Relaxed structures: amorphous Ge39Te50Se11

A learned potential made each cell by melting and quenching, and DFT then relaxed it at 0 K.

A cell of the glass, with its volume free (39 Ge, 11 Se and 50 Te atoms), relaxed in r2SCAN+rVV10:
100
Lattice="14.7564 0 0 0 14.7564 0 0 0 14.7564" pbc="T T T"
Se 0.192 10.19 0.24
Ge 9.199 2.67 0.473
Te 3.465 4.396 0.506
Ge 6.353 5.123 0.482
Ge 9.834 7.357 0.493
Ge 6.318 8.928 0.986
Ge 3.928 11.972 1.024
Ge 13.558 13.885 1.022
Te 3.684 14.59 0.986
Te 12.59 1.55 1.07
Ge 0.039 7.993 1.187
Te 11.575 12.207 1.2
Te 0.493 2.438 1.332
Ge 3.535 6.843 1.383
Te 8.183 0.21 1.566
Te 8.754 9.67 1.964
Se 7.996 4.133 2.112
Se 12.566 8.081 2.105
Se 5.702 6.931 2.449
Ge 1.728 0.424 2.728
Se 0.203 13.356 2.879
Te 1.829 7.784 3.087
Te 11.388 4.633 3.174
Te 4.561 10.932 3.291
Ge 6.968 12.262 3.309
Ge 6.996 1.642 3.7
Ge 9.619 0.236 3.778
Te 4.387 2.865 3.842
Te 11.225 12.9 3.814
Ge 8.138 8.451 4.266
Ge 11.015 2.278 4.383
Ge 12.933 7.734 4.454
Ge 3.267 0.477 4.724
Te 13.482 1.635 4.811
Te 13.727 5.248 4.784
Ge 9.262 5.373 4.808
Se 6.18 14.168 4.858
Te 14.492 9.746 5.193
Te 8.238 10.921 5.456
Te 10.518 7.725 5.601
Ge 8.396 14.369 5.945
Te 2.049 12.335 5.972
Se 1.793 1.592 6.368
Te 5.533 3.389 6.358
Te 1.713 5.672 6.435
Te 4.222 9.261 6.404
Ge 7.76 1.941 6.723
Te 10.057 3.37 6.668
Te 12.972 14.47 6.719
Ge 0.819 14.324 7.105
Ge 6.556 10.247 7.31
Te 13.01 10.728 7.276
Te 6.997 6.452 7.63
Ge 3.235 7.21 7.965
Ge 3.159 11.123 8.16
Te 5.82 12.631 8.204
Te 13.738 3.163 8.34
Te 12.864 6.639 8.509
Ge 0.457 5.318 8.86
Ge 4.851 5.378 8.981
Ge 7.301 8.576 9.014
Ge 13.877 8.975 8.977
Te 9.92 13.158 8.953
Ge 3.843 0.426 9.306
Te 7.044 1.843 9.278
Te 2.942 3.048 9.513
Te 1.673 8.78 9.459
Te 9.789 9.161 9.699
Te 1.129 14.189 9.729
Ge 0.565 2.04 10.015
Ge 9.044 0.471 10.31
Se 9.473 5.491 10.451
Ge 8.874 11.464 10.631
Ge 6.357 11.6 10.556
Te 5.419 9.157 10.705
Te 10.875 2.162 10.8
Te 13.231 10.094 11.232
Ge 11.855 5.637 11.274
Se 5.095 5.76 11.349
Te 0.983 5.63 11.839
Te 12.616 0.189 11.888
Ge 11.595 8.169 11.854
Te 4.385 0.409 11.975
Te 2.677 11.26 12.039
Ge 3.356 4.124 12.153
Ge 4.893 12.639 12.241
Te 14.182 2.451 12.354
Te 8.129 14.295 12.59
Ge 8.786 5.104 12.673
Te 9.736 12.038 13.003
Te 7.313 3.004 13.241
Te 7.62 7.381 13.624
Te 0.287 13.548 13.678
Ge 1.693 1.14 13.786
Se 11.079 9.101 13.94
Te 11.024 4.979 13.973
Se 3.522 8.183 14.127
Te 14.434 5.954 14.364
Te 6.137 11.93 14.408
Ge 2.505 10.347 14.489

A cell of the glass, with its volume free (39 Ge, 11 Se and 50 Te atoms), relaxed in r2SCAN+rVV10:
100
Lattice="14.7855 0 0 0 14.7855 0 0 0 14.7855" pbc="T T T"
Te 7.337 13.468 0.009
Ge 0.645 13.73 0.058
Te 14.409 1.552 0.216
Se 7.259 6.106 0.377
Te 3.653 10.773 0.549
Se 7.279 9.631 0.628
Te 14.083 9.607 0.584
Ge 9.637 9.93 0.649
Te 10.317 3.638 0.835
Ge 1.261 4.553 0.948
Te 2.765 6.791 0.907
Ge 7.706 3.882 1.174
Ge 5.076 12.816 1.349
Ge 10.591 1.104 1.447
Te 10.439 7.396 1.429
Ge 13.168 7.379 1.393
Te 3.344 14.727 1.627
Te 13.851 13.135 2.231
Ge 12.906 0.772 2.251
Se 10.221 11.523 2.319
Ge 8.299 12.967 2.357
Ge 5.384 1.387 2.773
Te 3.523 3.407 2.91
Se 13.93 6.202 3.368
Te 9.177 0.349 3.508
Te 5.204 7.471 3.468
Te 6.16 12.261 3.701
Ge 1.072 0.584 3.756
Te 7.56 3.803 3.826
Ge 10.361 7.996 4.043
Ge 5.204 4.971 4.143
Se 12.163 9.555 4.064
Te 1.159 9.596 4.448
Te 13.594 1.942 4.459
Se 8.497 9.311 4.537
Ge 13.898 8.106 4.802
Te 2.059 13.002 5.009
Te 4.786 0.263 5.325
Ge 6.984 7.626 5.414
Te 10.59 5.86 5.465
Te 12.429 12.807 5.608
Te 2.616 2.02 5.717
Ge 14.779 11.55 5.779
Ge 2.822 6.854 6.241
Ge 7.772 5.359 6.261
Se 0.876 5.176 6.391
Te 8.507 12.415 6.522
Te 4.89 4.922 6.724
Se 13.39 8.17 7.132
Te 5.765 9.158 7.103
Ge 10.766 11.005 7.104
Ge 2.332 13.198 7.65
Te 10.942 1.155 7.668
Te 6.751 1.543 7.793
Ge 10.622 7.165 7.931
Ge 8.736 14.546 7.948
Ge 14.301 6.107 8.037
Ge 13.04 14.008 8.019
Te 1.452 0.895 8.162
Te 0.363 11.615 8.402
Te 2.774 8.298 8.538
Te 4.527 12.295 8.63
Te 12.04 4.945 8.754
Te 8.244 5.921 8.808
Ge 6.631 8.088 9.427
Te 11.492 12.213 9.491
Te 8.725 9.822 9.585
Te 3.416 2.746 9.695
Ge 0.805 7.222 9.805
Ge 4.583 14.705 9.987
Ge 7.321 2.309 10.306
Ge 11.012 0.895 10.497
Te 9.113 13.64 10.458
Te 14.046 2.479 10.912
Te 5.599 4.347 10.911
Ge 1.2 12.811 11.032
Te 13.577 8.456 11.062
Te 9.599 2.959 11.335
Ge 1.492 3.634 11.286
Se 6.687 0.256 11.409
Ge 12.51 5.921 11.41
Se 1.819 5.979 11.617
Te 6.107 11.299 11.645
Se 1.944 10.551 11.811
Ge 9.241 8.91 11.943
Te 9.997 6.482 12.316
Te 4.956 7.841 12.547
Te 3.193 14.126 12.463
Te 13.799 12.898 12.663
Ge 12.756 0.644 12.836
Ge 3.799 11.573 12.867
Ge 7.04 9.286 13.05
Te 10.715 10.646 13.179
Ge 4.849 3.882 13.436
Ge 0.488 8.026 13.427
Te 2.418 2.918 13.696
Te 10.416 14.321 14.213
Te 13.85 5.718 14.259
Te 6.361 2.104 14.532
Ge 4.966 6.106 14.453

A cell of the glass, with its volume free (39 Ge, 11 Se and 50 Te atoms), relaxed in r2SCAN+rVV10:
100
Lattice="14.6194 0 0 0 14.6194 0 0 0 14.6194" pbc="T T T"
Te 2.955 5.153 0.007
Ge 12.078 4.811 0.347
Te 5.939 4.413 0.516
Te 11.467 12.317 0.83
Te 8.544 3.284 1.039
Ge 9.838 5.707 1.162
Ge 5.404 13.065 1.181
Ge 14.007 12.618 1.312
Ge 14.105 0.466 1.753
Te 11.653 1.416 2.011
Te 2.898 13.862 2.034
Te 11.533 8.304 2.086
Se 7.471 7.537 2.241
Ge 7.289 9.92 2.17
Te 13.987 4.752 2.254
Ge 3.356 6.415 2.288
Ge 8.756 12.99 2.281
Te 1.781 8.475 2.439
Se 5.054 10.768 2.6
Te 3.53 1.883 2.939
Te 6.544 14.365 3.306
Ge 5.619 6.542 3.415
Te 0.123 11.26 3.369
Ge 12.047 10.609 3.517
Ge 10.284 14.458 3.676
Te 8.691 10.947 4.137
Te 0.362 1.195 4.223
Ge 12.852 3.102 4.173
Te 2.452 4.843 4.233
Ge 13.042 6.595 4.192
Ge 9.733 8.033 4.313
Te 6.609 4.364 4.38
Te 10.549 5.317 4.407
Ge 5.852 12.077 4.681
Te 9.151 1.684 5.051
Te 11.892 13.023 5.145
Te 5.079 8.126 5.438
Ge 3.728 1.206 5.507
Te 3.228 13.216 5.556
Te 11.947 8.926 5.921
Ge 2.89 6.768 6.031
Te 1.197 8.737 6.011
Te 14.199 4.929 6.186
Te 13.388 0.398 6.472
Se 5.714 1.617 6.653
Se 2.205 2.344 6.928
Ge 10.981 2.025 6.977
Ge 6.553 5.188 7.018
Ge 10.133 5.526 7.084
Te 8.285 7.35 7.079
Ge 6.858 10.516 7.47
Te 10.444 10.622 7.676
Se 4.363 10.452 7.928
Ge 12.484 5.543 8.033
Te 14.272 11.625 7.963
Ge 4.237 12.772 7.98
Te 8.684 3.584 8.117
Te 6.861 13.36 8.128
Te 10.755 14.132 8.12
Ge 4.198 2.996 8.268
Te 3.549 6.303 8.534
Ge 0.393 9.157 8.466
Te 12.84 3.423 9.529
Te 13.145 7.624 9.559
Se 2.839 13.766 9.647
Ge 10.101 9.151 9.917
Ge 1.207 12.048 10.01
Te 1.466 5.328 10.148
Te 7.367 9.661 10.169
Te 6.241 1.692 10.515
Te 1.966 9.598 10.534
Ge 7.272 12.215 10.526
Te 10.411 0.762 10.581
Te 2.489 2.853 10.806
Te 9.323 5.217 10.92
Te 5.891 5.671 10.982
Ge 9.361 13.218 11.539
Ge 11.778 4.505 11.605
Te 10.982 11.201 11.583
Te 14.469 13.285 11.877
Se 5.461 12.478 12.031
Ge 4.861 3.394 12.191
Ge 6.118 0.084 12.529
Ge 3.213 7.305 12.898
Ge 8.923 2.512 13.031
Te 13.281 6.123 13.006
Te 9.144 6.903 13.329
Te 11.68 2.544 13.388
Ge 6.505 6.4 13.414
Se 14.172 9.521 13.806
Te 8.478 14.404 13.808
Se 5.251 8.324 13.926
Ge 0.434 11.728 13.875
Ge 2.574 14.536 13.967
Se 2.741 11.206 14.12
Se 4.865 1.064 14.279
Ge 10.858 9.874 14.336
Ge 1.854 8.907 14.441
Te 8.159 10.566 14.436
Te 0.748 1.881 14.588

A cell of the glass, with its volume free (39 Ge, 11 Se and 50 Te atoms), relaxed in r2SCAN+rVV10:
100
Lattice="14.6666 0 0 0 14.6666 0 0 0 14.6666" pbc="T T T"
Ge 4.692 1.349 0.3
Ge 13.309 3.001 0.435
Te 7.387 4.665 0.364
Se 10.904 6.403 0.437
Te 0.353 7.171 0.583
Ge 13.519 11.602 0.822
Te 9.312 9.603 1.108
Ge 12.363 0.521 1.332
Ge 7 2.119 1.29
Te 3.52 5.457 1.525
Te 9.759 1.692 1.779
Te 7.991 13.368 1.834
Te 2.641 1.601 1.891
Se 11.639 12.607 1.886
Ge 2.663 13.611 1.855
Ge 5.646 9.147 2.202
Te 14.152 4.782 2.294
Se 14.498 10.167 2.433
Ge 5.896 5.138 2.483
Se 3.306 9.478 2.465
Ge 7.426 10.904 2.471
Ge 11.687 5.786 2.569
Te 0.007 14.353 3.018
Te 6.834 7.306 3.725
Te 6.276 2.934 3.793
Te 4.574 13.059 3.765
Te 9.93 4.326 3.882
Te 11.571 8.008 3.918
Ge 9.556 13.1 4.133
Ge 2.987 11.066 4.27
Te 12.243 0.289 4.407
Ge 0.417 11.618 4.371
Te 1.13 7.461 4.547
Te 8.379 10.58 4.904
Te 2.536 3.804 5.324
Ge 3.931 7.316 5.285
Ge 13.004 2.73 5.46
Te 10.372 6.358 5.834
Ge 6.401 12.385 5.86
Te 8.063 14.554 5.899
Te 14.594 9.475 6.134
Te 4.292 9.867 6.227
Ge 1.312 5.757 6.521
Te 12.344 12.707 6.581
Te 4.013 0.588 6.672
Se 7.059 4.843 6.862
Te 14.626 1.145 6.999
Te 10.766 2.225 6.975
Ge 3.412 2.919 7.636
Te 13.673 5.286 7.582
Ge 9.248 12.631 7.707
Te 3.205 6.769 7.989
Ge 2.131 9.548 8.075
Te 1.755 12.372 8.141
Te 7.296 8.713 8.296
Ge 12.209 0.318 8.488
Ge 5.564 3.873 8.497
Ge 13.903 11.518 8.531
Ge 14.55 3.089 8.702
Ge 7.83 6.207 8.679
Te 6.462 12.209 8.658
Ge 5.077 14.438 8.951
Te 10.341 5.904 9.339
Te 10.91 10.289 9.29
Te 6.89 1.715 9.36
Ge 10.287 3.134 9.557
Se 2.081 3.165 9.626
Te 9.812 14.303 9.768
Te 14.524 9.066 10.028
Ge 8.737 9.384 10.395
Se 3.771 9.902 10.439
Te 12.748 2.458 10.492
Te 6.025 5.543 10.492
Te 13.48 13.226 10.53
Ge 2.271 11.954 10.791
Ge 10.959 12.254 11.24
Te 3.898 14.037 11.25
Ge 2.016 8.661 11.476
Te 2.644 6.17 11.761
Te 12.931 6.165 11.832
Ge 7.022 2.775 11.932
Te 7.613 11.212 11.925
Te 8.976 7.378 12.113
Ge 14.48 11.288 12.427
Te 4.406 2.791 12.744
Se 10.045 3.578 12.682
Te 7.703 0.353 13.023
Ge 0.472 5.657 13.093
Se 11.839 0.112 13.481
Te 0.751 3.137 13.547
Ge 7.85 9.21 13.615
Ge 9.918 1.442 13.794
Ge 11.912 4.68 13.784
Ge 4.895 5.416 13.812
Te 1.561 9.579 13.845
Se 12.393 10.337 13.794
Se 0.236 13.051 14.236
Te 5.427 8.582 14.34
Ge 10.274 12.052 14.493
Te 4.433 13.432 14.496

A cell of the glass, with its volume free (39 Ge, 11 Se and 50 Te atoms), relaxed in r2SCAN+rVV10:
100
Lattice="14.6288 0 0 0 14.6288 0 0 0 14.6288" pbc="T T T"
Ge 4.059 11.492 0.113
Te 9.474 7.568 0.239
Ge 3.903 4.309 0.422
Ge 7.871 2.845 0.727
Se 12.913 9.037 0.772
Te 10.124 11.583 0.832
Ge 0.708 1.322 1.112
Ge 6.45 6.412 1.174
Te 1.12 4.031 1.265
Te 11.035 0.599 1.451
Te 1.789 8.344 1.497
Te 0.191 12.514 1.474
Te 11.906 4.597 1.75
Te 5.652 1.989 1.83
Ge 9.401 9.421 2.081
Ge 9.962 2.88 2.151
Se 4.333 5.928 2.199
Ge 10.177 6.354 2.431
Ge 14.459 10.011 2.543
Te 3.409 11.754 2.627
Te 2.739 0.742 2.796
Te 13.304 1.39 3.112
Te 6.851 9.241 3.184
Te 7.857 5.442 3.301
Te 7.788 13.483 3.358
Ge 5.85 11.737 3.561
Ge 13.903 13.525 3.719
Te 0.957 4.217 4.041
Te 10.905 8.366 3.958
Ge 6.596 1.675 4.434
Te 11.854 12.145 4.503
Te 9.34 3.058 4.676
Ge 2.765 2.441 4.819
Te 0.163 7.842 5.039
Te 5.002 3.988 5.144
Ge 2.622 6.436 5.492
Se 0.804 13.653 5.631
Se 4.765 14.531 5.709
Ge 7.251 9.571 5.799
Ge 8.272 13.104 5.928
Te 10.666 14.252 5.92
Se 12.248 5.084 5.966
Te 5.222 11.199 6.086
Se 9.201 10.867 6.182
Ge 9.882 6.216 6.639
Te 14.101 0.674 7.042
Ge 14.058 6.224 6.956
Ge 3.054 1.076 7.096
Te 6.946 7.393 7.224
Ge 0.846 9.583 7.158
Te 1.518 4.69 7.447
Te 3.282 8.477 7.365
Ge 6.293 13.692 7.538
Ge 4.817 2.907 7.583
Ge 11.554 3.099 7.581
Te 7.276 1.8 7.776
Se 10.709 8.147 8.075
Se 9.697 4.456 8.554
Te 12.516 11.551 8.685
Te 14.15 7.833 9.017
Ge 12.765 14.11 9.031
Ge 8.582 8.261 9.096
Te 2.351 11.923 9.344
Ge 2.105 6.778 9.372
Te 4.792 4.753 9.46
Te 10.461 0.704 9.614
Te 13.434 3.6 9.777
Te 8.126 10.734 9.798
Te 3.938 0.691 10.003
Ge 1.151 1.928 9.981
Ge 10.676 5.923 10.448
Te 7.635 2.228 10.521
Ge 2.178 9.427 10.468
Ge 10.635 11.181 10.481
Se 8.369 6.82 10.925
Te 6.302 13.992 11.036
Te 14.568 14.304 11.07
Ge 4.165 12.275 11.228
Ge 11.729 2.313 11.322
Te 4.712 9.659 11.44
Ge 4.769 2.893 11.451
Ge 1.248 5.521 11.606
Te 11.27 9.214 12.087
Se 10 12.776 12.136
Te 1.904 3.01 12.362
Te 10.255 4.039 12.47
Te 0.738 10.303 12.628
Te 12.955 0.815 13.065
Te 13.708 6.078 13.077
Te 3.421 6.403 13.051
Ge 8.893 10.657 13.072
Te 2.871 13.33 13.343
Ge 5.902 0.128 13.763
Te 6.911 4.746 13.778
Te 8.629 0.813 13.877
Ge 12.387 11.013 13.872
Ge 3.844 8.987 14.043
Ge 0.15 8.213 14.06
Se 6.184 8.516 14.587
Te 6.545 12.258 14.569

A cell of the glass, with its volume free (39 Ge, 11 Se and 50 Te atoms), relaxed in r2SCAN+rVV10:
100
Lattice="14.6888 0 0 0 14.6888 0 0 0 14.6888" pbc="T T T"
Te 3.637 5.3 0.133
Ge 8.803 6.124 0.065
Ge 6.843 2.877 0.163
Te 12.154 0.668 0.506
Te 4.306 9.462 0.521
Te 8.63 1.081 0.618
Te 12.743 11.027 0.664
Te 10.481 4.353 1.019
Ge 14.575 7.015 1.108
Ge 0.628 11.246 1.073
Ge 4.89 7.144 1.537
Ge 6.678 10.541 1.482
Ge 14.41 0.834 1.817
Te 7.538 7.454 1.948
Te 5.29 13.069 1.958
Te 12.133 7.345 2.332
Se 6.521 3.823 2.35
Ge 2.663 4.517 2.436
Te 1.241 9.187 2.581
Te 0.17 4.953 2.803
Te 0.728 13.256 2.834
Ge 8.859 3.977 3.033
Ge 7.288 0.231 3.138
Te 9.025 12.743 3.203
Te 3.231 2.11 3.321
Ge 12.975 11.86 3.3
Te 11.506 14.047 3.636
Te 3.773 6.431 3.916
Te 13.779 1.808 4.224
Te 6.498 9.847 4.173
Ge 11.881 5.273 4.349
Se 10.445 9.576 4.391
Ge 5.272 12.145 4.405
Te 9.466 1.963 4.525
Ge 12.692 8.678 4.538
Ge 3.273 9.382 4.552
Se 9.284 5.71 4.672
Ge 6.315 5.851 5.065
Ge 1.503 2.156 5.301
Ge 14.261 10.514 5.278
Se 3.11 11.734 5.283
Se 6.04 3.435 5.742
Te 6.335 13.975 5.921
Se 12.814 6.835 6.052
Ge 8.957 13.215 6.081
Te 1.391 8.458 6.434
Ge 8.803 3.694 6.541
Te 2.179 14.685 6.613
Ge 10.358 9.808 6.741
Te 1.534 4.357 6.767
Te 11.879 3.779 7.304
Se 8.471 11.109 7.317
Te 5.685 7.046 7.411
Te 12.625 10.858 7.417
Te 9.379 7.634 7.853
Te 8.838 1.051 8.106
Ge 5.49 3.098 8.051
Te 12.384 0.064 8.168
Te 4.801 10.738 8.335
Ge 2.465 9.608 8.481
Ge 11.297 6.016 8.587
Ge 3.056 3.25 8.661
Ge 1.928 1.076 8.946
Ge 6.274 0.84 8.957
Te 6.564 5.178 9.207
Ge 11.049 2.287 9.468
Te 2.575 7.306 9.678
Ge 14.274 0.844 9.787
Ge 10.213 13.581 9.752
Te 0.928 11.189 9.908
Te 13.02 7.513 10.133
Te 7.389 12.673 10.415
Te 9.901 4.927 10.649
Te 3.378 14.484 10.708
Ge 5.509 10.022 10.802
Se 3.131 3.883 11.046
Te 11.324 11.079 10.992
Se 6.763 2.044 11.094
Te 13.614 3.045 11.105
Ge 4.455 1.96 11.72
Te 7.671 8.714 11.658
Se 10.424 0.301 11.831
Ge 0.366 6.503 11.798
Te 14.254 13.863 11.822
Ge 8.89 11.018 11.863
Ge 11.593 6.323 12.06
Te 3.75 8.341 12.055
Ge 1.676 10.082 12.151
Te 5.371 12.072 12.434
Ge 8.169 14.385 12.9
Se 0.004 8.676 13.033
Te 7.23 4.815 13.127
Ge 11.691 12.95 13.103
Ge 13.777 1.388 13.186
Te 10.21 8.004 13.552
Te 13.29 5.201 13.698
Te 2.241 12.025 13.819
Te 4.712 1.462 14.273
Te 9.141 12.076 14.257
Te 1.145 2.036 14.681
